Relaxed structures: I23 Bi12SiO20(100) on P42/nmc ZrO2(001)

1 cell of Bi12SiO20(100) on 8 of ZrO2(001), with [010] along [110]; the film is strained by +1.0% and +1.0% in the plane and −0.3% along its normal. The learned potential PET-MAD placed the film on the substrate, for up to three pairs of terminations. DFT then relaxed up to 6 Å on each side of the interface, with the rest of the substrate held and the rest of the film rigid, and the same atoms of each slab alone.

The interface (48 Bi, 192 O, 4 Si and 56 Zr atoms), relaxed in r2SCAN+rVV10:
300
Lattice="7.1917 7.1917 0 -7.1917 7.1917 0 0 0 51.84" pbc="T T F"
O -1.817 3.604 6.785
O 1.779 3.603 6.785
O -5.413 7.199 6.785
O -1.817 7.199 6.785
O 1.779 7.199 6.785
O 5.375 7.199 6.785
O -1.817 10.795 6.785
O 1.779 10.795 6.785
Zr 1.781 1.804 7.733
Zr -1.815 5.4 7.733
Zr 1.781 5.4 7.733
Zr 5.377 5.4 7.733
Zr -1.815 8.995 7.733
Zr 1.781 8.995 7.733
Zr 5.377 8.995 7.733
Zr 1.781 12.591 7.733
O -0.016 1.808 8.67
O -3.612 5.404 8.67
O -0.016 5.404 8.67
O 3.58 5.404 8.67
O -3.612 9 8.67
O -0.016 9 8.67
O 3.58 9 8.67
O -0.016 12.596 8.67
O -1.815 3.605 9.402
O 1.781 3.605 9.402
O -5.41 7.201 9.402
O -1.815 7.201 9.402
O 1.781 7.201 9.402
O 5.377 7.201 9.402
O -1.815 10.796 9.402
O 1.781 10.796 9.402
Zr -0.019 3.597 10.373
Zr 3.577 3.597 10.373
Zr -3.615 7.193 10.373
Zr -0.019 7.193 10.373
Zr 3.577 7.193 10.373
Zr 7.173 7.193 10.373
Zr -0.019 10.789 10.373
Zr 3.577 10.789 10.373
O -0.007 1.799 11.378
O -3.602 5.395 11.378
O -0.007 5.395 11.378
O 3.589 5.395 11.378
O -3.602 8.991 11.378
O -0.007 8.991 11.378
O 3.589 8.991 11.378
O -0.007 12.587 11.378
O -1.8 3.596 11.982
O 1.796 3.596 11.982
O -5.395 7.192 11.982
O -1.8 7.192 11.982
O 1.796 7.192 11.982
O 5.392 7.192 11.982
O -1.8 10.788 11.982
O 1.796 10.788 11.982
Zr -1.798 1.798 12.992
Zr 1.798 1.798 12.992
Zr -5.394 5.394 12.992
Zr -1.798 5.394 12.992
Zr 1.798 5.394 12.992
Zr 5.394 5.394 12.992
Zr -1.798 8.99 12.992
Zr 1.798 8.99 12.992
O 0 1.798 14.033
O -3.596 5.394 14.033
O 0 5.394 14.033
O 3.596 5.394 14.033
O -3.596 8.99 14.033
O 0 8.99 14.033
O 3.596 8.99 14.033
O 0 12.585 14.033
O -1.798 3.596 14.552
O 1.798 3.596 14.552
O -5.394 7.192 14.552
O -1.798 7.192 14.552
O 1.798 7.192 14.552
O 5.394 7.192 14.552
O -1.798 10.787 14.552
O 1.798 10.787 14.552
Zr 0 0 15.593
Zr -3.596 3.596 15.593
Zr 0 3.596 15.593
Zr 3.596 3.596 15.593
Zr -3.596 7.192 15.593
Zr 0 7.192 15.593
Zr 3.596 7.192 15.593
Zr 0 10.787 15.593
O 0 1.798 16.634
O -3.596 5.394 16.634
O 0 5.394 16.634
O 3.596 5.394 16.634
O -3.596 8.99 16.634
O 0 8.99 16.634
O 3.596 8.99 16.634
O 0 12.585 16.634
O -1.798 3.596 17.152
O 1.798 3.596 17.152
O -5.394 7.192 17.152
O -1.798 7.192 17.152
O 1.798 7.192 17.152
O 5.394 7.192 17.152
O -1.798 10.787 17.152
O 1.798 10.787 17.152
Zr -1.798 1.798 18.193
Zr 1.798 1.798 18.193
Zr -5.394 5.394 18.193
Zr -1.798 5.394 18.193
Zr 1.798 5.394 18.193
Zr 5.394 5.394 18.193
Zr -1.798 8.99 18.193
Zr 1.798 8.99 18.193
O -0.019 1.828 19.208
O 3.608 5.273 19.183
O -3.611 5.439 19.237
O -0.006 5.353 19.171
O -3.589 8.95 19.233
O 0.015 8.915 19.206
O 3.604 8.944 19.232
O 0 12.539 19.231
O -1.852 3.639 19.736
O -5.441 7.217 19.708
O 1.815 3.504 19.813
O 1.85 7.16 19.781
O 5.395 7.171 19.817
O -1.759 10.713 19.824
O 1.818 10.787 19.82
O -1.776 7.132 19.858
Zr -0.058 3.627 20.726
Zr -3.651 7.221 20.734
Zr -0.004 0.099 20.811
Zr -3.588 3.758 20.849
Zr 0.047 7.195 20.803
Zr -3.574 10.738 20.811
Zr 3.627 7.314 20.86
Zr 0.013 10.868 20.856
O 0.458 5.365 21.604
O -0.255 1.885 21.748
O 3.696 5.397 21.728
O 0.026 8.992 21.797
O 3.696 9.162 21.843
O 0.021 12.702 21.827
O -3.75 5.523 21.85
O -3.26 8.886 21.851
O -5.412 7.403 22.244
O -1.717 3.877 22.375
O 1.936 7.299 22.407
O 2.121 3.429 22.508
O 1.696 10.873 22.501
O -1.612 10.841 22.557
O 5.316 7.284 22.665
O -1.484 6.996 22.752
Zr 1.94 5.35 23.103
Zr -1.688 2.078 23.371
Zr -5.43 5.619 23.352
Zr -1.563 8.935 23.395
Zr 1.859 9.076 23.377
Zr -1.734 12.621 23.537
Zr -5.039 8.844 23.614
Zr -1.765 5.315 23.961
O 0.328 5.146 24.246
O 0.261 1.887 24.331
O -3.787 4.851 24.443
O 3.54 5.694 24.371
O 0.019 13.039 24.393
O 0.171 8.95 24.509
O 3.508 8.978 24.479
O -3.205 9.192 24.531
O -4.961 7.128 24.801
O -1.711 3.451 25.013
O -1.753 11.554 25.666
O -1.507 6.339 25.813
Bi 3.362 3.989 26.109
Bi 0.671 6.558 26.125
O 1.237 11.457 26.264
Bi -3.837 3.869 26.41
Bi 4.331 7.499 26.368
Bi -0.21 2.769 26.53
Bi -6.121 6.655 26.505
O 0.751 4.571 26.99
Bi -0.445 10.482 27.111
O 3.203 5.942 27.16
O 2.842 8.72 27.173
O -5.402 8.873 27.178
O -4.231 5.964 27.264
Bi -2.719 7.38 27.524
O -3.108 10.501 28.002
O 0.24 7.28 28.071
O 5.556 7.677 28.248
O -1.476 3.144 28.468
O -0.589 11.896 28.684
Bi 2.262 2.603 29.11
O -2.16 6.112 29.13
Bi 2.104 7.946 29.12
Si -1.481 1.732 29.333
O 1.302 9.822 29.345
Bi 4.73 5.317 29.447
O -4.063 7.96 29.431
Bi -0.282 5.254 29.46
O -0.062 1.616 30.15
O 4.435 8.883 30.351
O -2.984 10.724 30.628
O 0.295 7.028 30.672
Bi -3.489 4.078 31.038
Bi -6.356 6.447 31.037
Bi -2.696 7.708 31.1
Bi 0.044 10.011 31.101
O -1.329 4.501 31.265
O 5.869 6.026 31.266
O 1.41 4.207 31.749
O -3.859 6.121 31.816
O 3.133 6.319 31.753
O 1.207 11.599 31.816
O -4.161 8.86 32.317
O 1.51 8.861 32.319
Bi -0.159 3.032 32.461
Bi 3.463 3.845 32.548
Bi 1.077 6.686 32.547
Bi 4.702 7.493 32.464
O -3.209 3.366 32.974
O -6.632 7.161 32.972
O -1.277 7.51 33.345
O -1.37 10.209 33.339
O -0.463 4.44 34.173
O 5.006 6.087 34.173
Bi -4.867 7.84 34.156
Bi 2.219 9.88 34.156
Si -1.324 8.861 34.294
O 1.447 2.527 34.427
Bi -2.348 5.294 34.444
O 3.095 8.001 34.428
Bi -0.301 12.422 34.446
O -2.674 8.824 35.247
O 0.023 8.904 35.251
O -2.997 3.551 35.64
O -6.847 6.978 35.639
Bi 0.044 2.82 36.122
Bi 3.703 4.078 36.059
Bi 0.836 6.447 36.058
Bi 4.496 7.707 36.12
O -1.322 6.026 36.287
O -1.329 11.693 36.286
O 1.207 4.407 36.836
O 3.332 6.121 36.837
O -4.058 6.319 36.773
O 1.41 11.399 36.77
O 1.51 1.669 37.34
O 3.031 8.86 37.338
Bi -2.49 7.493 37.484
Bi -0.159 10.224 37.481
Bi -3.729 3.845 37.569
Bi -6.115 6.686 37.568
O 0.56 7.161 37.993
O -3.209 10.557 37.995
O -1.37 3.017 38.36
O 5.915 7.51 38.365
Bi 2.219 2.688 39.177
O -2.186 6.087 39.194
Bi 2.325 7.84 39.177
O -0.463 11.631 39.193
Si -1.324 1.669 39.315
O -4.096 8.001 39.448
O 1.447 9.718 39.447
Bi -0.301 5.231 39.466
Bi 4.844 5.294 39.465
O 0.041 1.617 40.262
O 4.5 8.922 40.259
O 0.336 6.949 40.695
O -2.983 10.77 40.699
Bi -3.38 3.877 41.092
O -1.318 4.261 41.132
O 5.856 6.266 41.131
Bi -6.467 6.651 41.088
Bi -2.634 7.757 41.103
Bi -0.01 9.965 41.103
O 1.396 4.271 41.789
O 3.15 6.249 41.791
O -3.418 5.998 42.033
O 0.772 11.727 42.031
O -4.156 8.76 42.337
O 1.511 8.96 42.34
Bi 1.09 6.571 42.649
Bi -0.068 3.072 42.711
Bi 3.45 3.957 42.653
Bi 4.612 7.451 42.718
O -3.183 3.5 43.166
O -6.653 7.031 43.16
O -1.423 7.508 43.257
O -1.212 10.213 43.263
O -0.55 4.848 43.781
O 5.102 5.679 43.789
Bi -2.477 5.508 43.959
Bi -0.16 12.215 43.961
Si -1.32 8.858 44.227
O 1.56 2.848 44.273
O 2.987 7.678 44.28
Bi -4.688 8.248 44.339
Bi 2.041 9.471 44.341
O 0.079 8.774 45.043
O -2.723 8.938 45.038

The strained slab of I23 Bi12SiO20(100) alone (48 Bi, 80 O and 4 Si atoms), relaxed in r2SCAN+rVV10:
132
Lattice="7.1917 7.1917 0 -7.1917 7.1917 0 0 0 33.6" pbc="T T F"
O -0.159 0.543 7.135
O -2.468 2.808 7.136
Bi -0.099 2.819 7.602
Bi 3.734 4.209 7.607
Bi 0.83 6.34 7.605
Bi 4.664 7.724 7.604
O -1.213 5.776 7.949
O -1.414 11.966 7.955
O -4.114 6.342 8.063
O 1.486 11.396 8.066
O 1.329 4.422 8.266
O 3.235 6.124 8.274
Bi -3.63 3.762 8.623
Bi -6.19 6.782 8.623
O 1.518 1.735 8.751
Bi -2.461 7.28 8.844
O 3.045 8.81 8.751
Bi -0.168 10.457 8.846
O 0.6 7.194 9.468
O -3.228 10.541 9.469
O -1.069 2.967 9.605
O 5.634 7.581 9.607
Si -1.314 1.679 10.623
Bi 2.199 2.627 10.584
O -2.188 6.119 10.625
Bi 2.363 7.918 10.583
O -0.44 11.618 10.628
O -4.07 7.986 10.846
O 1.44 9.751 10.845
Bi 4.823 5.242 10.878
Bi -0.261 5.303 10.878
O 0.008 1.509 11.561
O 4.554 9.041 11.558
O 0.324 6.996 12.085
O -2.954 10.742 12.086
Bi -3.478 4.086 12.471
Bi -6.345 6.456 12.47
Bi -2.685 7.716 12.532
Bi 0.055 10.02 12.533
O -1.318 4.51 12.698
O 5.88 6.034 12.699
O 1.421 4.216 13.181
O -3.848 6.13 13.248
O 3.144 6.327 13.185
O 1.218 11.607 13.248
O -4.15 8.869 13.75
O 1.521 8.869 13.751
Bi -0.148 3.04 13.893
Bi 4.713 7.502 13.896
Bi 3.474 3.853 13.98
Bi 1.088 6.694 13.98
O -3.198 3.374 14.406
O -6.621 7.17 14.405
O -1.266 7.519 14.777
O -1.359 10.217 14.772
O -0.452 4.448 15.605
O 5.017 6.096 15.605
Bi -4.856 7.849 15.588
Bi 2.23 9.888 15.589
Si -1.313 8.869 15.726
O 1.458 2.535 15.859
Bi -2.337 5.302 15.877
O 3.106 8.009 15.86
Bi -0.29 12.431 15.878
O -2.663 8.833 16.679
O 0.034 8.912 16.683
O -2.986 3.559 17.072
O -6.836 6.987 17.072
Bi 3.714 4.086 17.491
Bi 0.847 6.455 17.49
Bi 0.055 2.828 17.554
Bi 4.507 7.716 17.553
O -1.311 6.034 17.719
O -1.318 11.701 17.718
O -4.047 6.327 18.206
O 1.421 11.407 18.202
O 1.218 4.415 18.268
O 3.344 6.13 18.269
O 1.521 1.677 18.772
O 3.042 8.869 18.77
Bi -2.479 7.502 18.916
Bi -0.148 10.232 18.913
Bi -3.718 3.853 19.001
Bi -6.104 6.694 19
O 0.571 7.17 19.425
O -3.198 10.566 19.427
O -1.359 3.025 19.792
O 5.926 7.519 19.798
Bi 2.23 2.696 20.609
O -2.175 6.096 20.626
Bi 2.336 7.849 20.609
O -0.452 11.64 20.626
Si -1.313 1.678 20.747
Bi -0.29 5.239 20.898
Bi 4.855 5.302 20.897
O -4.085 8.009 20.88
O 1.458 9.726 20.88
O 0.052 1.625 21.694
O 4.511 8.93 21.691
O 0.347 6.957 22.127
O -2.972 10.778 22.131
Bi -3.369 3.885 22.524
Bi -6.456 6.66 22.52
Bi -2.623 7.765 22.535
Bi 0.001 9.973 22.536
O -1.307 4.269 22.564
O 5.867 6.274 22.563
O 1.407 4.28 23.221
O 3.161 6.257 23.223
O -3.407 6.007 23.466
O 0.783 11.736 23.464
O -4.145 8.769 23.769
O 1.522 8.968 23.772
Bi -0.057 3.081 24.143
Bi 3.461 3.965 24.085
Bi 1.101 6.58 24.082
Bi 4.623 7.459 24.15
O -3.172 3.508 24.598
O -6.642 7.039 24.593
O -1.412 7.517 24.689
O -1.201 10.221 24.696
O -0.539 4.856 25.213
O 5.113 5.687 25.221
Bi -2.466 5.516 25.391
Bi -0.149 12.223 25.394
O 1.571 2.856 25.706
O 2.998 7.686 25.712
Si -1.309 8.867 25.659
Bi -4.677 8.256 25.771
Bi 2.052 9.479 25.773
O 0.09 8.783 26.475
O -2.712 8.947 26.471

The interface (48 Bi, 192 O, 4 Si and 56 Zr atoms), relaxed in r2SCAN+rVV10:
300
Lattice="7.1917 7.1917 0 -7.1917 7.1917 0 0 0 51.2" pbc="T T F"
O -1.817 3.604 6.626
O 1.779 3.603 6.626
O -5.413 7.199 6.626
O -1.817 7.199 6.626
O 1.779 7.199 6.626
O 5.375 7.199 6.626
O -1.817 10.795 6.626
O 1.779 10.795 6.626
Zr 1.781 1.804 7.574
Zr -1.815 5.4 7.574
Zr 1.781 5.4 7.574
Zr 5.377 5.4 7.574
Zr -1.815 8.995 7.574
Zr 1.781 8.995 7.574
Zr 5.377 8.995 7.574
Zr 1.781 12.591 7.574
O -0.016 1.808 8.511
O -3.612 5.404 8.511
O -0.016 5.404 8.511
O 3.58 5.404 8.511
O -3.612 9 8.511
O -0.016 9 8.511
O 3.58 9 8.511
O -0.016 12.596 8.511
O -1.815 3.605 9.243
O 1.781 3.605 9.243
O -5.41 7.201 9.243
O -1.815 7.201 9.243
O 1.781 7.201 9.243
O 5.377 7.201 9.243
O -1.815 10.796 9.243
O 1.781 10.796 9.243
Zr -0.019 3.597 10.214
Zr 3.577 3.597 10.214
Zr -3.615 7.193 10.214
Zr -0.019 7.193 10.214
Zr 3.577 7.193 10.214
Zr 7.173 7.193 10.214
Zr -0.019 10.789 10.214
Zr 3.577 10.789 10.214
O -0.007 1.799 11.219
O -3.602 5.395 11.219
O -0.007 5.395 11.219
O 3.589 5.395 11.219
O -3.602 8.991 11.219
O -0.007 8.991 11.219
O 3.589 8.991 11.219
O -0.007 12.587 11.219
O -1.8 3.596 11.824
O 1.796 3.596 11.824
O -5.395 7.192 11.824
O -1.8 7.192 11.824
O 1.796 7.192 11.824
O 5.392 7.192 11.824
O -1.8 10.788 11.824
O 1.796 10.788 11.824
Zr -1.798 1.798 12.833
Zr 1.798 1.798 12.833
Zr -5.394 5.394 12.833
Zr -1.798 5.394 12.833
Zr 1.798 5.394 12.833
Zr 5.394 5.394 12.833
Zr -1.798 8.99 12.833
Zr 1.798 8.99 12.833
O 0 1.798 13.874
O -3.596 5.394 13.874
O 0 5.394 13.874
O 3.596 5.394 13.874
O -3.596 8.99 13.874
O 0 8.99 13.874
O 3.596 8.99 13.874
O 0 12.585 13.874
O -1.798 3.596 14.393
O 1.798 3.596 14.393
O -5.394 7.192 14.393
O -1.798 7.192 14.393
O 1.798 7.192 14.393
O 5.394 7.192 14.393
O -1.798 10.787 14.393
O 1.798 10.787 14.393
Zr 0 0 15.434
Zr -3.596 3.596 15.434
Zr 0 3.596 15.434
Zr 3.596 3.596 15.434
Zr -3.596 7.192 15.434
Zr 0 7.192 15.434
Zr 3.596 7.192 15.434
Zr 0 10.787 15.434
O 0 1.798 16.475
O -3.596 5.394 16.475
O 0 5.394 16.475
O 3.596 5.394 16.475
O -3.596 8.99 16.475
O 0 8.99 16.475
O 3.596 8.99 16.475
O 0 12.585 16.475
O -1.798 3.596 16.993
O 1.798 3.596 16.993
O -5.394 7.192 16.993
O -1.798 7.192 16.993
O 1.798 7.192 16.993
O 5.394 7.192 16.993
O -1.798 10.787 16.993
O 1.798 10.787 16.993
Zr -1.798 1.798 18.034
Zr 1.798 1.798 18.034
Zr -5.394 5.394 18.034
Zr -1.798 5.394 18.034
Zr 1.798 5.394 18.034
Zr 5.394 5.394 18.034
Zr -1.798 8.99 18.034
Zr 1.798 8.99 18.034
O -0.031 1.714 19.048
O 3.587 5.206 19.009
O 0.011 8.908 19.03
O -3.597 9.052 19.044
O -3.608 5.363 19.054
O 0.017 5.513 19.05
O 3.616 9.107 19.086
O 0.003 12.646 19.06
O -5.383 7.207 19.531
O 5.334 7.18 19.568
O -1.732 10.758 19.615
O 1.731 3.575 19.655
O -1.725 3.743 19.735
O -1.838 7.158 19.677
O 1.909 7.288 19.689
O 1.749 10.767 19.692
Zr 0.022 7.226 20.521
Zr -0.012 0.056 20.568
Zr 3.599 3.64 20.611
Zr -3.615 3.665 20.637
Zr -3.685 7.12 20.607
Zr -0.038 10.766 20.734
Zr 0.03 3.757 20.82
Zr 3.693 7.459 20.751
O 0.122 1.869 21.648
O -3.793 5.375 21.639
O 0.519 5.596 21.593
O 3.695 5.554 21.558
O -3.481 8.896 21.594
O -0.228 8.909 21.594
O 4.122 9.221 21.641
O 0.036 12.61 21.633
O -5.381 7.191 22.102
O 5.531 7.296 22.14
O -1.825 10.843 22.237
O 2.066 3.625 22.273
O -1.39 3.903 22.648
O 1.807 10.614 22.567
O 2.209 7.574 22.685
O -1.729 6.918 22.753
Zr 5.501 5.529 23.1
Zr 2.021 5.562 23.089
Zr -5.248 8.922 23.115
Zr -1.739 8.913 23.095
Zr -5.318 5.401 23.243
Zr -1.586 1.905 23.278
Zr -1.744 5.395 24.104
Zr 2.052 9.116 24.068
O -0.019 12.078 24.14
O 0.308 2.402 24.176
O 3.773 5.248 24.168
O -3.498 9.19 24.168
O -3.724 5.099 24.326
O 4.007 9.465 24.348
O 0.573 5.303 24.419
O -0.248 9.216 24.379
O -5.702 7.204 24.709
O 5.983 7.297 24.717
O -2.125 6.745 25.733
Si -7.047 7.25 25.695
O 2.408 7.744 25.669
Bi 0.82 3.574 25.899
Bi -0.51 10.937 25.886
O -1.128 4.29 26.102
O 1.44 10.219 26.083
Bi 3.765 6.256 26.282
Bi -3.478 8.252 26.304
O 0.198 1.356 26.724
O 0.097 13.128 26.705
O 1.993 5.531 27.278
O -1.696 8.98 27.279
Bi -2.264 2.317 27.673
Bi -4.616 5 27.675
Bi -1.05 5.922 27.708
Bi 1.356 8.596 27.696
O -4.084 7.122 28.124
O 4.379 7.385 28.105
O 2.703 2.748 28.411
O -2.402 11.759 28.405
O -2.587 4.699 28.472
O 2.894 9.811 28.464
O 0.136 4.344 28.896
O 0.171 10.15 28.891
Bi 5.923 6.16 29.122
Bi -5.631 8.353 29.131
Bi 2.255 4.777 29.202
Bi -1.955 9.733 29.201
O -1.513 1.991 29.602
O 1.81 12.509 29.6
O 1.496 7.221 29.96
O -1.2 7.288 29.972
Bi -0.869 3.71 30.782
O 4.57 6.391 30.799
O -4.27 8.114 30.799
Bi 1.17 10.796 30.783
Si 0.152 7.252 30.92
O 1.009 2.832 31.053
Bi -3.416 6.229 31.07
Bi 3.713 8.276 31.072
O -0.708 11.672 31.054
O 0.115 5.902 31.873
O 0.195 8.6 31.877
O -1.731 1.73 32.265
O -5.159 5.58 32.266
Bi 1.302 1.429 32.748
Bi 2.56 5.088 32.685
Bi -2.262 9.413 32.684
Bi -1.002 13.072 32.747
O 2.983 7.247 32.912
O -2.683 7.255 32.913
O -2.391 4.518 33.399
O 2.69 9.986 33.396
O 4.604 4.717 33.463
O -4.303 9.784 33.462
O 0.152 2.896 33.966
O 0.151 11.608 33.964
Bi -1.216 6.087 34.11
Bi 1.514 8.418 34.107
Bi -2.024 2.462 34.194
Bi 2.327 12.04 34.195
O 1.848 5.367 34.621
O -1.548 9.137 34.619
O -5.692 7.207 34.986
O 5.993 7.3 34.992
Bi 1.17 3.604 35.803
O -2.622 6.391 35.82
O 2.922 8.114 35.82
Bi -0.869 10.901 35.803
Si -7.04 7.252 35.941
O -0.708 4.48 36.074
Bi 3.776 6.229 36.091
Bi -3.479 8.276 36.092
O 1.009 10.024 36.074
O 0.195 1.408 36.898
O 0.115 13.094 36.894
O 2.033 5.58 37.286
O -1.731 8.922 37.286
Bi -4.631 5.088 37.706
Bi 4.929 9.413 37.705
Bi -1.002 5.881 37.767
Bi 1.302 8.62 37.768
O -4.208 7.247 37.933
O 4.508 7.255 37.934
O 2.69 2.795 38.416
O -2.391 11.71 38.42
O -2.588 4.718 38.483
O 2.889 9.784 38.483
O 0.151 4.416 38.984
O 0.152 10.087 38.986
Bi 5.975 6.087 39.131
Bi -5.677 8.418 39.128
Bi 2.327 4.848 39.215
Bi -2.024 9.653 39.215
O -1.487 1.938 39.596
O 1.785 12.568 39.596
O 1.473 7.068 40.124
O -1.168 7.444 40.12
Bi -0.905 3.632 40.816
O 4.581 6.36 40.826
O -4.278 8.147 40.822
Bi 1.209 10.873 40.811
O 1.027 2.817 41.053
Bi -3.36 6.313 41.1
Si 0.151 7.254 41.061
Bi 3.663 8.196 41.098
O -0.723 11.685 41.059
O -0.109 5.967 42.074
O 0.413 8.542 42.075
O -5.125 5.585 42.213
O 5.428 8.921 42.212
Bi 1.3 1.652 42.832
Bi -0.989 12.863 42.832
O -2.677 7.204 42.928
O 2.985 7.307 42.93
Bi 2.477 5.161 43.053
Bi -2.158 9.345 43.06
O -2.491 4.512 43.447
O 2.793 10 43.46
O 4.545 4.748 43.63
O -4.235 9.777 43.617
O 0.053 3.15 43.727
O 0.251 11.365 43.741
Bi -1.99 2.583 44.083
Bi -1.059 6.115 44.093
Bi 1.364 8.383 44.095
Bi 2.294 11.928 44.088
O 1.308 6.124 44.544
O -1.004 8.376 44.555

The strained slab of I23 Bi12SiO20(100) alone (48 Bi, 80 O and 4 Si atoms), relaxed in r2SCAN+rVV10:
132
Lattice="7.1917 7.1917 0 -7.1917 7.1917 0 0 0 33.6" pbc="T T F"
O -5.646 7.16 7.141
O 5.934 7.335 7.142
Bi 3.967 6.65 7.843
Bi -3.681 7.847 7.843
O -2.739 6.056 7.899
O 3.027 8.442 7.901
Si -7.047 7.249 7.952
Bi 1.3 3.416 8.216
Bi -1.01 11.085 8.218
O -0.618 4.086 8.357
O 0.908 10.415 8.36
O 0.254 1.41 8.92
O 0.037 13.09 8.924
O 1.985 5.415 9.015
O -1.697 9.085 9.013
Bi -1.112 5.839 9.442
Bi 1.398 8.659 9.443
Bi -2.272 2.354 9.531
Bi -4.634 4.955 9.531
O 4.495 7.152 9.839
O -4.208 7.348 9.84
O 2.248 2.912 10.126
O -1.96 11.588 10.126
O -2.567 4.636 10.376
O 2.854 9.862 10.377
O 0.136 4.634 11.029
O 0.15 9.864 11.029
Bi 2.195 5.05 11.085
Bi 6.016 6.14 11.07
Bi -5.731 8.36 11.069
Bi -1.909 9.449 11.083
O -1.529 1.969 11.479
O 1.816 12.53 11.481
O 1.504 7.152 11.895
O -1.218 7.349 11.899
Bi -0.877 3.706 12.705
O 4.562 6.388 12.722
O -4.278 8.11 12.722
Bi 1.162 10.792 12.706
Si 0.144 7.249 12.843
O 1.001 2.829 12.976
Bi -3.424 6.225 12.993
Bi 3.705 8.272 12.995
O -0.716 11.668 12.977
O 0.107 5.899 13.796
O 0.187 8.597 13.8
O -5.167 5.576 14.189
O 5.453 8.918 14.188
Bi 2.553 5.085 14.608
Bi -2.27 9.409 14.607
Bi 1.294 1.425 14.671
Bi -1.01 13.069 14.669
O 2.975 7.244 14.835
O -2.691 7.251 14.836
O -2.399 4.515 15.322
O 2.682 9.983 15.319
O 4.596 4.714 15.386
O -4.311 9.781 15.385
O 0.144 2.892 15.889
O 0.143 11.604 15.887
Bi -1.224 6.083 16.033
Bi 1.506 8.415 16.03
Bi -2.032 2.458 16.117
Bi 2.319 12.036 16.117
O 1.84 5.364 16.544
O -1.556 9.133 16.542
O -5.7 7.203 16.909
O 5.985 7.297 16.915
Bi 1.163 3.6 17.726
O -2.63 6.388 17.743
O 2.914 8.11 17.742
Bi -0.877 10.898 17.726
Si -7.048 7.249 17.863
O -0.716 4.477 17.997
Bi 3.768 6.225 18.014
Bi -3.487 8.272 18.015
O 1.001 10.02 17.997
O 0.187 1.405 18.82
O 0.107 13.091 18.817
O 2.025 5.576 19.209
O -1.739 8.918 19.209
Bi -4.639 5.085 19.628
Bi 4.921 9.409 19.628
Bi -1.01 5.877 19.69
Bi 1.294 8.617 19.691
O -4.216 7.244 19.855
O 4.5 7.251 19.857
O 2.682 2.791 20.339
O -2.399 11.707 20.343
O -2.596 4.714 20.406
O 2.881 9.78 20.406
O 0.143 4.412 20.907
O 0.144 10.084 20.909
Bi 2.319 4.845 21.138
Bi 5.968 6.083 21.054
Bi -5.685 8.415 21.051
Bi -2.032 9.65 21.137
O -1.495 1.935 21.518
O 1.777 12.564 21.519
O 1.466 7.064 22.047
O -1.176 7.44 22.043
Bi -0.913 3.628 22.739
O 4.573 6.357 22.748
O -4.286 8.144 22.745
Bi 1.201 10.869 22.734
O 1.019 2.813 22.976
Bi -3.368 6.31 23.023
Si 0.143 7.251 22.983
Bi 3.655 8.193 23.021
O -0.731 11.682 22.982
O -0.117 5.964 23.997
O 0.405 8.539 23.998
O -5.133 5.582 24.136
O 5.42 8.918 24.134
Bi 1.292 1.649 24.754
Bi -0.997 12.86 24.755
O -2.685 7.201 24.851
O 2.977 7.304 24.853
Bi 2.469 5.158 24.976
Bi -2.166 9.341 24.983
O -2.499 4.509 25.37
O 2.785 9.996 25.383
O -4.243 9.774 25.54
O 4.537 4.745 25.553
O 0.045 3.146 25.65
O 0.243 11.361 25.663
Bi -1.998 2.58 26.006
Bi -1.067 6.112 26.016
Bi 1.356 8.379 26.018
Bi 2.286 11.925 26.011
O 1.3 6.12 26.467
O -1.012 8.373 26.477
